Relaxed crystal structures

VCr3N (P4/mmm), relaxed in r2SCAN:
{"group": "P4/mmm", "cell": {"a": 2.926, "c": 6.708}, "sites": [["V", "1a", 0, 0, 0], ["N", "1c", 0.5, 0.5, 0], ["Cr", "2h", 0.5, 0.5, 0.2888], ["Cr", "1b", 0, 0, 0.5]]}

V3AlN (Pm-3m), relaxed in r2SCAN:
{"group": "Pm-3m", "cell": {"a": 3.952}, "sites": [["V", "3c", 0, 0.5, 0.5], ["Al", "1a", 0, 0, 0], ["N", "1b", 0.5, 0.5, 0.5]]}
